Relaxed structures from a DFT study of interstitial H in amorphous In-Ga-Zn oxide (In:Ga:Zn = 1:1:2)

They can include metastable forms and reference structures, such as a clean host or a free molecule. Learned potentials proposed many of the starting structures, and made any amorphous part.

A periodic cell (Ga18HIn18O90Zn36, charge -1), relaxed in HSE06:
163
Lattice="12.8108 0 0 0 12.8108 0 0 0 12.8108" pbc="T T T"
O 10.587 0.219 0.086
Ga 1.533 0.293 0.093
Zn 0.283 4.224 0.309
O 6.812 5.198 0.283
O 11.953 5.84 0.307
Zn 7.345 7.091 0.545
O 3.837 9.091 0.539
Ga 9.011 12.18 0.549
Ga 3.264 3.135 0.584
O 8.729 10.361 0.614
O 2.109 4.596 0.692
Zn 1.914 8.564 0.758
In 4.333 11.291 0.767
O 5.007 0.477 0.993
Ga 6.736 0.881 1.008
O 12.012 2.667 0.981
O 2.32 1.653 1.064
O 4.464 6.05 1.383
Ga 11.484 9.857 1.395
O 0.499 12.48 1.497
O 7.14 2.629 1.583
Ga 10.462 3.5 1.586
O 10.828 8.209 1.946
In 11.538 0.66 1.983
In 5.91 4.473 2.012
Ga 2.728 5.774 1.977
Zn 4.99 8.383 1.994
O 0.478 9.559 2.048
O 7.982 12.754 2.035
Zn 11.546 6.378 2.137
O 4.334 3.177 2.154
O 1.805 7.331 2.19
O 7.007 7.973 2.181
Zn 7.573 9.959 2.15
O 5.685 10.408 2.28
O 10.89 11.346 2.331
Zn 3.628 0.969 2.362
O 9.921 2.018 2.48
O 3.28 11.763 2.534
O 10.347 4.946 2.663
In 1.317 11.27 2.945
In 8.119 1.721 3.383
O 2.507 4.883 3.547
O 7.034 5.287 3.501
Ga 0.612 8.215 3.489
Zn 9.936 8.412 3.612
Zn 4.814 11.219 3.683
O 12.72 6.416 3.861
O 4.778 7.939 3.872
O 8.62 9.848 3.889
Zn 9.87 11.413 3.91
O 12.062 0.839 3.995
Zn 3.604 3.389 3.989
Zn 9.045 5.023 4.06
O 3.079 1.529 4.174
In 6.792 7.3 4.242
O 6.336 0.84 4.377
O 1.955 9.217 4.377
O 11.9 8.693 4.61
O 9.076 0.277 4.72
Ga 1.17 5.267 4.734
O 9.382 6.883 4.674
In 1.074 1.352 4.822
O 1.349 12.023 4.816
O 8.316 3.33 4.924
O 0.534 3.499 4.882
Ga 3.365 8.167 4.972
Zn 6.601 4.196 5.213
Zn 4.569 0.875 5.315
Zn 10.782 0.985 5.325
O 4.342 11.627 5.42
O 4.775 3.707 5.479
O 2.749 6.557 5.568
Ga 7.478 0.179 5.681
In 11.346 6.662 5.667
O 10.274 10.735 5.741
O 7.001 8.733 5.83
Ga 8.493 9.959 5.861
O 6.273 6.046 5.986
Zn 4.369 5.54 6.06
In 2.356 10.807 6.106
Ga 11.692 9.677 6.172
Zn 5.519 10.287 6.345
O 7.279 11.318 6.329
O 0.414 5.679 6.469
O 3.751 9.217 6.481
In 12.264 3.561 6.637
O 10.58 4.962 6.614
O 0.703 1.477 6.826
Zn 8.784 2.763 6.824
O 10.62 2.044 6.861
O 7.405 1.366 7.048
O 0.385 10.305 6.988
O 4.198 1.268 7.161
Zn 6.953 7.353 7.246
O 11.123 8.161 7.159
Zn 1.947 6.429 7.41
O 8.829 9.667 7.729
Zn 2.261 0.99 7.81
Zn 3.886 3.201 7.777
O 3.542 5.092 7.796
Zn 9.543 5.361 8.171
O 2.319 11.778 8.161
O 5.391 10.624 8.302
In 5.901 0.949 8.405
O 8.328 3.853 8.423
O 8.542 6.999 8.492
Ga 9.867 8.368 8.495
Zn 4.13 8.839 8.469
Ga 0.508 11.297 8.528
Zn 11.557 1.451 8.553
O 12.393 3.273 8.64
O 5.659 7.612 8.69
O 2.509 7.71 8.686
In 7.426 10.681 8.807
O 12.065 12.501 9.003
O 2.59 2.37 9.135
O 5.418 2.878 9.089
Zn 4.495 6.061 9.14
Zn 3.948 11.493 9.351
O 7.357 12.618 9.493
Ga 6.87 3.828 9.606
In 12.453 4.821 9.896
O 4.734 0.294 10.103
O 10.363 5.104 10.107
O 0.283 6.687 10.107
Zn 9.519 3.328 10.197
O 6.209 5.43 10.195
In 7.197 7.337 10.236
O 10.583 8.496 10.153
O 0.381 10.431 10.166
O 10.412 1.659 10.303
O 7.667 9.342 10.349
O 3.715 9.693 10.329
Ga 2.014 7.246 10.4
Zn 8.899 0.445 10.574
Zn 1.319 2.146 10.558
Zn 4.031 2.16 10.569
O 3.443 6.213 10.811
O 9.689 11.466 10.757
O 7.747 2.899 10.907
Zn 12.376 8.646 10.871
In 11.69 11.831 11.083
Zn 2.022 10.301 11.203
Zn 6.215 12.331 11.16
O 0.112 3.439 11.334
O 0.267 0.593 11.557
H 2.64 1.634 11.559
In 9.362 9.535 11.589
O 1.421 8.455 11.718
Ga 4.861 9.164 11.714
O 5.842 7.625 11.909
Zn 11.548 1.935 11.955
O 4.444 3.487 12.041
O 8.72 7.289 11.983
In 4.918 5.579 12.083
In 10.207 5.884 12.071
O 5.67 10.762 12.072
O 7.66 0.31 12.272
O 11.489 9.93 12.362
O 2.568 11.658 12.418
Zn 7.785 3.53 12.696
O 9.671 3.976 12.769

A periodic cell (Ga18HIn18O90Zn36, charge -1), relaxed in r2SCAN:
163
Lattice="12.8108 0 0 0 12.8108 0 0 0 12.8108" pbc="T T T"
Ga 1.473 0.165 0.072
O 10.626 0.203 0.071
O 12.026 6.116 0.233
Zn 0.083 4.36 0.278
O 6.801 5.152 0.317
Ga 3.131 3.234 0.54
Zn 7.37 7.035 0.584
O 3.847 9.088 0.559
O 8.68 10.363 0.609
O 2.387 1.599 0.714
H 9.087 2.435 0.709
Ga 9.092 12.15 0.694
O 1.929 4.613 0.771
Zn 1.92 8.542 0.765
In 4.357 11.3 0.76
O 5.039 0.49 0.911
Ga 6.765 0.914 0.991
O 11.894 2.693 0.988
O 4.393 5.938 1.371
Ga 11.462 9.882 1.413
Ga 10.219 3.406 1.459
O 0.544 12.466 1.573
O 6.985 2.619 1.765
In 11.57 0.687 2.016
In 5.835 4.432 2.044
Ga 2.676 5.755 2.029
Zn 11.372 6.374 2.035
O 10.765 8.257 1.962
O 8.014 0.013 2.069
O 4.177 3.159 2.131
Zn 5.039 8.539 2.054
O 0.449 9.556 2.085
Zn 3.624 1.057 2.227
O 7.025 7.974 2.185
Zn 7.623 9.943 2.191
O 10.715 11.397 2.234
O 1.849 7.36 2.25
O 5.755 10.481 2.282
O 10.123 4.948 2.439
O 3.364 11.86 2.533
O 10.101 2.11 2.95
In 1.454 11.201 2.998
In 8.083 1.719 3.395
O 6.982 5.274 3.522
Ga 0.632 8.17 3.512
O 2.441 4.867 3.631
Zn 9.898 8.411 3.628
O 12.593 6.332 3.732
Zn 5.1 11.579 3.655
O 4.848 8.001 3.891
O 8.654 9.881 3.907
O 12.019 0.528 4.043
Zn 3.579 3.376 4.024
Zn 8.996 4.974 3.966
Zn 9.992 11.481 4.009
O 3.018 1.533 4.096
O 6.181 0.558 4.303
In 6.851 7.301 4.262
O 1.993 9.255 4.381
Ga 0.858 4.995 4.499
O 0.112 3.314 4.623
O 9.359 6.833 4.637
O 9.027 0.278 4.743
O 11.973 8.584 4.688
In 1.007 1.268 4.77
Zn 10.63 1.502 4.901
O 8.293 3.301 4.925
O 1.399 12.005 4.861
Ga 3.457 8.276 5.008
Zn 4.421 0.806 5.303
Zn 6.641 4.224 5.279
O 4.336 11.602 5.41
O 4.786 3.71 5.493
Ga 7.424 0.099 5.642
In 11.322 6.609 5.648
O 2.89 6.696 5.638
O 10.337 10.636 5.744
O 7.09 8.689 5.878
Ga 8.562 9.903 5.896
Zn 4.397 5.62 6.034
O 6.298 6.034 6.022
Ga 11.746 9.601 6.238
In 2.407 10.84 6.181
O 0.491 5.464 6.316
O 7.36 11.258 6.373
Zn 5.529 10.415 6.471
O 3.84 9.28 6.602
In 12.303 3.454 6.662
O 10.651 4.93 6.657
O 0.914 1.714 6.757
O 10.572 2.045 6.774
Zn 8.687 2.662 6.847
O 7.241 1.333 6.954
O 0.421 10.286 7.037
O 4.136 1.278 7.142
O 11.166 8.075 7.222
Zn 1.958 6.29 7.304
Zn 6.928 7.356 7.288
Zn 4.22 3.205 7.467
O 3.564 4.987 7.771
O 8.955 9.673 7.796
Zn 2.289 1.065 7.893
Zn 9.454 5.293 8.102
O 8.133 3.905 8.223
O 2.323 11.807 8.214
O 5.528 11.217 8.298
In 5.829 0.735 8.397
Zn 11.265 1.405 8.515
O 8.503 6.984 8.511
Ga 9.885 8.281 8.545
Zn 3.932 8.642 8.476
Ga 0.508 11.332 8.544
O 12.47 3.081 8.712
O 2.312 7.592 8.653
O 5.572 7.598 8.693
In 7.613 10.834 8.834
O 5.434 2.794 9.038
O 12.092 12.582 9.006
Zn 4.51 5.93 9.13
Zn 3.943 11.505 9.448
O 2.521 2.065 9.509
Ga 6.896 3.757 9.578
O 7.434 12.752 9.569
In 12.419 4.782 9.801
O 10.364 5.173 9.901
O 6.186 5.374 10.183
O 0.184 6.641 10.228
In 7.149 7.337 10.236
O 3.732 9.643 10.24
O 0.34 10.428 10.168
O 4.717 0.308 10.254
O 10.398 1.717 10.336
Zn 0.856 2.091 10.268
O 10.562 8.303 10.277
O 7.587 9.375 10.301
Ga 1.939 7.147 10.409
Zn 4.131 2.204 10.532
Zn 9.637 3.486 10.618
O 9.657 11.44 10.631
Zn 8.892 0.548 10.702
O 3.43 6.194 10.782
O 7.78 2.932 10.95
Zn 12.369 8.674 10.963
Zn 2.028 10.251 11.137
In 11.641 11.833 11.071
Zn 6.25 12.341 11.2
O 0.006 3.467 11.358
O 0.26 0.587 11.543
In 9.265 9.557 11.585
O 1.437 8.438 11.716
Ga 4.851 9.135 11.698
In 10.383 6.27 11.778
O 5.81 7.589 11.918
Zn 11.537 1.923 12.002
O 4.308 3.49 11.982
O 8.639 7.386 11.976
O 5.646 10.738 12.032
In 4.925 5.559 12.068
O 7.714 0.263 12.322
O 11.463 9.949 12.367
O 2.55 11.578 12.386
O 9.819 4.357 12.456
Zn 7.95 3.613 12.767

A periodic cell (Ga18HIn18O90Zn36, charge -1), relaxed in HSE06:
163
Lattice="12.8108 0 0 0 12.8108 0 0 0 12.8108" pbc="T T T"
Ga 1.477 0.167 0.067
O 10.63 0.195 0.081
O 11.989 6.09 0.231
Zn 0.072 4.343 0.283
O 6.784 5.15 0.313
Ga 3.13 3.247 0.542
Zn 7.344 7.039 0.568
O 3.85 9.105 0.555
O 8.688 10.368 0.598
O 2.407 1.6 0.678
H 9.073 2.394 0.722
Ga 9.095 12.151 0.69
O 1.911 4.599 0.799
Zn 1.927 8.546 0.764
In 4.353 11.313 0.751
O 5.055 0.482 0.928
Ga 6.776 0.911 1.005
O 11.884 2.675 0.993
O 4.378 5.901 1.357
Ga 11.475 9.878 1.42
Ga 10.21 3.375 1.458
O 0.554 12.489 1.574
O 6.983 2.612 1.781
In 11.571 0.681 2.018
In 5.831 4.422 2.028
Ga 2.669 5.755 2.033
O 10.791 8.257 1.975
O 8.024 0.012 2.072
O 4.176 3.159 2.127
Zn 11.369 6.362 2.054
Zn 5.04 8.594 2.07
O 0.465 9.569 2.097
Zn 3.608 1.063 2.212
O 1.861 7.367 2.248
O 7.006 7.972 2.177
Zn 7.624 9.942 2.185
O 10.74 11.394 2.237
O 5.756 10.506 2.279
O 10.115 4.924 2.412
O 3.352 11.864 2.511
O 10.096 2.094 2.953
In 1.449 11.222 2.985
In 8.093 1.712 3.396
O 6.974 5.267 3.502
Ga 0.647 8.176 3.517
O 2.447 4.887 3.646
Zn 9.901 8.383 3.636
Zn 5.092 11.626 3.637
O 12.616 6.338 3.72
O 4.846 8.037 3.901
O 8.676 9.872 3.872
O 12.03 0.559 4.033
Zn 3.558 3.375 4.01
Zn 9.008 4.962 3.953
Zn 9.972 11.466 3.995
O 2.993 1.537 4.088
In 6.804 7.271 4.233
O 6.172 0.564 4.314
O 2.003 9.262 4.391
Ga 0.855 5.001 4.495
O 0.12 3.324 4.647
O 9.485 6.768 4.616
O 9.018 0.269 4.744
O 12.013 8.569 4.717
In 1 1.272 4.782
O 1.361 12.004 4.844
Zn 10.628 1.487 4.905
O 8.281 3.289 4.921
Ga 3.465 8.301 5.025
Zn 4.403 0.839 5.308
Zn 6.628 4.215 5.256
O 4.256 11.644 5.374
O 4.776 3.684 5.481
Ga 7.418 0.072 5.633
In 11.356 6.609 5.677
O 2.918 6.724 5.655
O 10.32 10.612 5.732
O 7.264 8.537 5.823
Ga 8.555 9.878 5.873
Zn 4.383 5.594 6.03
O 6.274 6.01 6.001
Ga 11.736 9.6 6.239
In 2.355 10.842 6.161
O 0.506 5.48 6.306
O 7.282 11.194 6.265
Zn 5.426 10.561 6.497
O 3.834 9.328 6.607
In 12.314 3.464 6.674
O 10.708 4.951 6.728
O 0.932 1.726 6.757
O 10.582 2.053 6.771
Zn 8.685 2.65 6.848
O 7.277 1.273 6.976
O 0.401 10.304 7.039
O 4.161 1.276 7.162
O 11.142 8.096 7.228
Zn 1.973 6.295 7.301
Zn 6.944 7.311 7.271
Zn 4.232 3.206 7.468
O 3.571 4.984 7.775
O 8.924 9.709 7.798
Zn 2.303 1.065 7.897
Zn 9.462 5.3 8.13
O 8.135 3.91 8.216
O 2.317 11.805 8.206
O 5.541 11.261 8.319
In 5.856 0.759 8.422
Zn 11.273 1.406 8.514
O 8.507 6.995 8.529
Ga 9.862 8.316 8.545
Zn 3.939 8.653 8.475
Ga 0.508 11.336 8.551
O 12.478 3.097 8.715
O 2.335 7.588 8.662
O 5.585 7.606 8.673
In 7.589 10.819 8.857
O 5.447 2.806 9.034
O 12.098 12.583 9.014
Zn 4.503 5.949 9.131
O 2.517 2.047 9.524
Zn 3.938 11.539 9.458
Ga 6.897 3.782 9.57
O 7.448 12.731 9.579
In 12.392 4.778 9.823
O 10.354 5.17 9.941
O 6.188 5.393 10.177
O 0.2 6.623 10.202
In 7.143 7.351 10.227
O 3.742 9.666 10.238
O 0.344 10.43 10.169
O 4.737 0.33 10.258
O 10.394 1.714 10.334
Zn 0.849 2.097 10.269
O 10.553 8.341 10.264
O 7.597 9.375 10.317
Ga 1.941 7.138 10.406
Zn 4.13 2.221 10.528
Zn 9.618 3.466 10.619
Zn 8.916 0.513 10.706
O 9.686 11.433 10.656
O 3.431 6.194 10.788
O 7.758 2.948 10.941
Zn 12.364 8.666 10.953
Zn 2.028 10.236 11.141
In 11.659 11.818 11.078
Zn 6.258 12.357 11.216
O 12.805 3.463 11.36
O 0.257 0.576 11.545
In 9.282 9.555 11.588
O 1.439 8.425 11.711
Ga 4.849 9.15 11.7
In 10.338 6.225 11.821
O 5.801 7.598 11.899
Zn 11.534 1.905 12.007
O 4.295 3.509 11.981
O 8.638 7.381 11.973
O 5.635 10.752 12.03
In 4.922 5.564 12.062
O 7.721 0.272 12.333
O 11.481 9.947 12.377
O 2.549 11.58 12.38
O 9.799 4.316 12.463
Zn 7.932 3.606 12.76

A periodic cell (Ga18HIn18O90Zn36, charge -1), relaxed in r2SCAN:
163
Lattice="12.8108 0 0 0 12.8108 0 0 0 12.8108" pbc="T T T"
O 10.646 0.15 0.038
Ga 1.487 0.205 0.106
Zn 0.195 4.297 0.271
O 6.752 5.224 0.296
O 11.851 5.878 0.277
O 3.833 9.124 0.54
Ga 3.162 3.257 0.604
Zn 7.297 7.113 0.567
O 8.764 10.29 0.642
Ga 9.082 12.118 0.722
Ga 6.804 1.063 0.8
O 2.427 1.621 0.765
O 1.981 4.654 0.813
Zn 1.915 8.574 0.768
In 4.387 11.34 0.765
O 5.106 0.483 1.034
O 11.988 2.698 0.985
O 4.425 5.983 1.405
Ga 11.455 9.853 1.415
Ga 10.37 3.474 1.496
O 0.56 12.524 1.621
O 7.182 2.741 1.76
O 7.938 0.035 2.011
In 11.55 0.671 2.001
O 10.802 8.225 1.994
O 4.284 3.189 2.132
In 5.925 4.493 2.107
Ga 2.722 5.804 2.078
Zn 11.445 6.377 2.114
Zn 4.984 8.574 2.051
O 0.452 9.571 2.079
O 6.964 7.987 2.189
Zn 7.613 9.92 2.172
O 10.74 11.389 2.235
Zn 3.679 1.054 2.262
O 1.837 7.381 2.252
O 5.758 10.472 2.296
O 9.928 1.99 2.436
O 10.135 4.982 2.456
O 3.372 11.857 2.541
In 1.471 11.204 2.993
In 8.103 1.707 3.369
Ga 0.621 8.202 3.525
O 7.021 5.344 3.597
Zn 5.135 11.638 3.635
O 2.53 4.875 3.66
Zn 9.962 8.345 3.694
O 12.658 6.356 3.783
O 4.748 8.018 3.875
O 8.67 9.803 3.902
Zn 9.917 11.391 3.941
Zn 3.703 3.39 4.036
Zn 8.98 4.992 3.978
O 11.965 0.679 4.054
O 3.051 1.573 4.099
O 6.168 0.571 4.313
In 6.728 7.341 4.259
O 1.958 9.3 4.394
Ga 0.968 5.061 4.57
O 9.023 0.241 4.706
In 1.025 1.335 4.718
O 0.205 3.382 4.66
O 9.505 6.765 4.718
O 11.952 8.624 4.683
O 1.353 12.059 4.834
O 8.332 3.284 4.871
Ga 3.4 8.301 5.036
Zn 4.417 0.813 5.33
Zn 10.708 0.948 5.371
O 4.303 11.619 5.39
O 4.871 3.73 5.528
Ga 7.406 0.106 5.63
Zn 6.78 4.31 5.596
O 2.799 6.712 5.63
O 10.317 10.712 5.748
In 11.376 6.573 5.753
O 7.066 8.702 5.855
Ga 8.536 9.909 5.883
Zn 4.321 5.615 5.985
O 6.176 6.149 6.011
Ga 11.723 9.641 6.226
In 2.373 10.895 6.167
O 7.319 11.256 6.316
O 0.493 5.482 6.369
Zn 5.489 10.435 6.452
O 3.797 9.305 6.61
O 0.865 1.657 6.737
In 12.324 3.421 6.678
Zn 8.711 2.685 6.779
O 10.543 1.987 6.923
O 10.732 4.913 6.868
O 7.303 1.317 6.965
O 0.39 10.351 7.024
O 4.156 1.299 7.165
O 11.165 8.12 7.221
Zn 6.898 7.391 7.29
Zn 1.954 6.31 7.357
Zn 4.302 3.236 7.466
O 7.757 4.173 7.651
O 3.558 5.002 7.764
O 8.902 9.665 7.764
Zn 2.284 1.093 7.874
Zn 9.332 5.262 8.118
O 2.317 11.834 8.205
O 5.519 11.211 8.288
In 5.872 0.752 8.402
O 8.489 6.997 8.501
Ga 9.868 8.304 8.534
Zn 3.909 8.662 8.489
Ga 0.51 11.348 8.565
Zn 11.283 1.436 8.663
O 12.492 3.076 8.731
O 2.275 7.639 8.67
O 5.556 7.631 8.71
In 7.559 10.776 8.85
O 5.522 2.823 9.039
Zn 4.534 5.92 9.118
O 12.115 12.602 9.071
Ga 7.05 3.814 9.432
Zn 3.934 11.534 9.438
O 2.519 2.092 9.485
O 7.468 12.715 9.548
In 12.277 4.785 9.799
O 10.211 5.041 10.013
O 4.729 0.326 10.23
O 6.182 5.362 10.165
O 0.16 6.613 10.233
In 7.139 7.314 10.23
O 10.551 8.341 10.231
O 3.719 9.68 10.243
O 0.362 10.409 10.169
Zn 0.882 2.133 10.299
O 7.604 9.342 10.339
O 10.299 1.745 10.388
Zn 4.147 2.238 10.45
Zn 9.186 3.319 10.438
Ga 1.913 7.136 10.409
O 9.765 11.324 10.552
Zn 9.007 0.316 10.674
O 3.422 6.207 10.758
Zn 12.347 8.607 10.923
In 11.709 11.788 11.131
Zn 2.023 10.248 11.174
Zn 6.274 12.4 11.197
O 12.775 3.482 11.346
O 0.277 0.622 11.575
In 9.319 9.507 11.584
O 1.417 8.417 11.724
Ga 4.85 9.182 11.686
In 10.166 5.924 11.944
O 5.797 7.627 11.912
Zn 11.497 1.941 11.998
O 6.478 2.256 12.047
O 4.223 3.539 11.954
O 8.636 7.287 11.985
O 5.647 10.782 12.015
In 4.878 5.618 12.083
H 5.608 2.716 12.164
O 7.851 0.11 12.28
O 11.501 9.908 12.378
O 2.541 11.598 12.416
O 9.596 3.883 12.579
Zn 7.707 3.604 12.678

A periodic cell (Ga18HIn18O90Zn36, charge -1), relaxed in HSE06:
163
Lattice="12.8108 0 0 0 12.8108 0 0 0 12.8108" pbc="T T T"
O 10.643 0.133 0.032
Ga 1.485 0.202 0.086
Zn 0.179 4.298 0.262
O 6.735 5.211 0.289
O 11.826 5.867 0.271
Zn 7.273 7.109 0.55
O 3.853 9.14 0.532
Ga 3.153 3.267 0.606
O 8.763 10.293 0.64
O 2.439 1.619 0.719
Ga 9.083 12.114 0.731
Ga 6.799 1.049 0.849
O 1.958 4.64 0.846
Zn 1.936 8.573 0.757
In 4.38 11.342 0.764
O 11.976 2.68 0.971
O 5.11 0.462 1.075
O 4.418 5.939 1.396
Ga 11.466 9.845 1.42
Ga 10.355 3.434 1.474
O 0.567 12.543 1.609
O 7.176 2.724 1.777
O 7.948 0.02 2.036
In 11.55 0.659 1.991
O 10.826 8.225 2.007
O 4.277 3.187 2.127
In 5.92 4.473 2.087
Ga 2.719 5.803 2.083
Zn 11.432 6.363 2.123
Zn 4.992 8.63 2.077
O 0.467 9.572 2.089
Zn 3.637 1.049 2.245
O 6.943 7.975 2.178
Zn 7.62 9.91 2.187
O 10.769 11.388 2.233
O 1.909 7.413 2.26
O 5.763 10.5 2.295
O 9.922 1.964 2.427
O 10.111 4.955 2.392
O 3.351 11.848 2.525
In 1.457 11.218 2.975
In 8.112 1.696 3.375
Ga 0.652 8.2 3.527
O 7.028 5.316 3.57
Zn 5.123 11.676 3.626
O 2.531 4.898 3.679
O 12.705 6.368 3.717
Zn 9.99 8.308 3.72
O 4.797 8.103 3.919
O 8.721 9.784 3.853
Zn 9.902 11.383 3.922
O 11.948 0.724 4.037
Zn 3.669 3.385 4.016
Zn 9.009 4.959 3.951
O 3.003 1.578 4.083
In 6.718 7.297 4.229
O 6.149 0.598 4.315
O 1.976 9.315 4.408
Ga 0.936 5.054 4.53
O 9.012 0.229 4.71
In 0.996 1.335 4.722
O 0.175 3.389 4.676
O 9.687 6.653 4.672
O 12.004 8.591 4.728
O 1.28 12.054 4.809
O 8.328 3.264 4.872
Ga 3.428 8.347 5.059
Zn 4.396 0.87 5.323
Zn 10.686 0.97 5.355
O 4.198 11.689 5.357
O 4.854 3.692 5.51
Zn 6.756 4.29 5.526
Ga 7.385 0.048 5.597
O 2.852 6.76 5.646
O 10.303 10.693 5.737
In 11.427 6.586 5.824
O 7.429 8.421 5.801
Ga 8.545 9.88 5.864
Zn 4.307 5.584 5.974
O 6.151 6.106 5.982
O 7.182 11.131 6.049
In 2.307 10.91 6.141
Ga 11.718 9.649 6.225
O 0.517 5.511 6.324
Zn 5.356 10.628 6.508
O 3.795 9.374 6.629
O 0.888 1.681 6.729
In 12.341 3.433 6.697
Zn 8.678 2.649 6.789
O 10.552 2.015 6.91
O 7.347 1.204 6.981
O 10.848 4.977 7.041
O 0.374 10.366 7.032
O 4.181 1.301 7.178
O 11.115 8.167 7.229
Zn 1.979 6.318 7.336
Zn 6.917 7.315 7.277
Zn 4.306 3.238 7.471
O 7.795 4.156 7.684
O 3.56 4.998 7.762
O 8.852 9.758 7.791
Zn 2.301 1.096 7.873
Zn 9.341 5.273 8.166
O 2.309 11.84 8.198
O 5.581 11.286 8.321
In 5.893 0.776 8.426
O 8.496 7.016 8.538
Ga 9.823 8.372 8.535
Zn 3.916 8.66 8.489
Ga 0.509 11.354 8.575
Zn 11.28 1.432 8.65
O 12.499 3.076 8.739
O 2.294 7.627 8.675
O 5.571 7.627 8.683
O 5.537 2.834 9.036
In 7.581 10.803 8.98
Zn 4.526 5.929 9.12
O 12.088 12.583 9.064
Zn 3.941 11.562 9.445
O 2.517 2.114 9.475
Ga 7.055 3.824 9.451
O 7.469 12.75 9.599
In 12.239 4.789 9.79
O 10.202 5.041 10.069
O 4.719 0.358 10.227
O 6.18 5.374 10.165
O 0.165 6.6 10.2
In 7.134 7.313 10.228
O 10.542 8.408 10.211
O 3.741 9.702 10.232
O 0.364 10.42 10.175
Zn 0.881 2.159 10.286
O 10.308 1.737 10.384
Zn 4.137 2.268 10.44
Ga 1.908 7.119 10.402
O 7.602 9.327 10.392
Zn 9.2 3.307 10.459
O 9.743 11.32 10.574
Zn 9.016 0.324 10.723
O 3.415 6.193 10.763
Zn 12.343 8.604 10.905
In 11.696 11.776 11.122
Zn 2.029 10.233 11.168
Zn 6.251 12.483 11.24
O 12.769 3.498 11.334
O 0.275 0.609 11.554
In 9.335 9.495 11.61
O 1.424 8.404 11.714
Ga 4.867 9.206 11.684
O 5.784 7.631 11.894
Zn 11.519 1.924 11.983
O 4.213 3.553 11.961
In 10.121 5.871 12.002
O 8.64 7.268 11.991
O 5.629 10.821 12
O 6.429 2.218 12.077
In 4.871 5.621 12.08
H 5.567 2.681 12.19
O 7.851 0.132 12.321
O 11.507 9.909 12.384
O 2.538 11.594 12.409
O 9.558 3.837 12.577
Zn 7.663 3.58 12.662
